Relaxed structures: Li2Mg3As2S

In Li2Mg3As2S, one As atom in 8 was replaced by Si, Ge or Sb. All runs used one cell of 32 atoms, in which the atoms and the lattice relaxed.

Si substituting for As in Li2Mg3As2S (P4/mmm), 1 in 8, relaxed in PBE (GPAW):
{"group": "I4mm", "cell": {"a": 7.705, "c": 19.63}, "sites": [["As", "2a", 0, 0, 0.4025], ["As", "2a", 0, 0, 0.5981], ["As", "2a", 0, 0, 0.901], ["As", "4b", 0, 0.5, 0.0986], ["As", "4b", 0, 0.5, 0.4029], ["Li", "8d", 0, 0.2493, 0.9991], ["Li", "8d", 0, 0.2498, 0.5012], ["Mg", "2a", 0, 0, 0.2438], ["Mg", "2a", 0, 0, 0.7503], ["Mg", "4b", 0, 0.5, 0.25], ["Mg", "8c", 0.2483, 0.2483, 0.8752], ["Mg", "8c", 0.2495, 0.2495, 0.6251], ["S", "8c", 0.2489, 0.2489, 0.7504], ["Si", "2a", 0, 0, 0.0968]]}

Ge substituting for As in Li2Mg3As2S (P4/mmm), 1 in 8, relaxed in PBE (GPAW):
{"group": "I4mm", "cell": {"a": 7.72, "c": 19.618}, "sites": [["As", "2a", 0, 0, 0.4015], ["As", "2a", 0, 0, 0.5971], ["As", "2a", 0, 0, 0.9015], ["As", "4b", 0, 0.5, 0.0988], ["As", "4b", 0, 0.5, 0.4026], ["Ge", "2a", 0, 0, 0.0978], ["Li", "8d", 0, 0.2499, 0.5006], ["Li", "8d", 0, 0.2509, 0.9986], ["Mg", "2a", 0, 0, 0.2469], ["Mg", "2a", 0, 0, 0.7515], ["Mg", "4b", 0, 0.5, 0.25], ["Mg", "8c", 0.2464, 0.2464, 0.6251], ["Mg", "8c", 0.2481, 0.2481, 0.8753], ["S", "8c", 0.2482, 0.2482, 0.7505]]}

Sb substituting for As in Li2Mg3As2S (P4/mmm), 1 in 8, relaxed in PBE (GPAW):
{"group": "I4mm", "cell": {"a": 7.777, "c": 19.659}, "sites": [["As", "2a", 0, 0, 0.3979], ["As", "2a", 0, 0, 0.5895], ["As", "2a", 0, 0, 0.9052], ["As", "4b", 0, 0.5, 0.0995], ["As", "4b", 0, 0.5, 0.4015], ["Li", "8d", 0, 0.2506, 0.4968], ["Li", "8d", 0, 0.2557, 0.9979], ["Mg", "2a", 0, 0, 0.2556], ["Mg", "2a", 0, 0, 0.7615], ["Mg", "4b", 0, 0.5, 0.2503], ["Mg", "8c", 0.2349, 0.2349, 0.6256], ["Mg", "8c", 0.2495, 0.2495, 0.8756], ["S", "8c", 0.2449, 0.2449, 0.7507], ["Sb", "2a", 0, 0, 0.1014]]}
